Relaxed crystal structures

Sc6Mg2N (Fm-3m), relaxed in PBEsol:
{"group": "Fm-3m", "cell": {"a": 9.047}, "sites": [["Sc", "24e", 0.2425, 0, 0], ["Mg", "8c", 0.25, 0.25, 0.25], ["N", "4a", 0, 0, 0]]}

MgW3N4 (Pm-3m), relaxed in r2SCAN:
{"group": "Pm-3m", "cell": {"a": 4.305}, "sites": [["Mg", "1a", 0, 0, 0], ["W", "3c", 0, 0.5, 0.5], ["N", "1b", 0.5, 0.5, 0.5], ["N", "3d", 0.5, 0, 0]]}
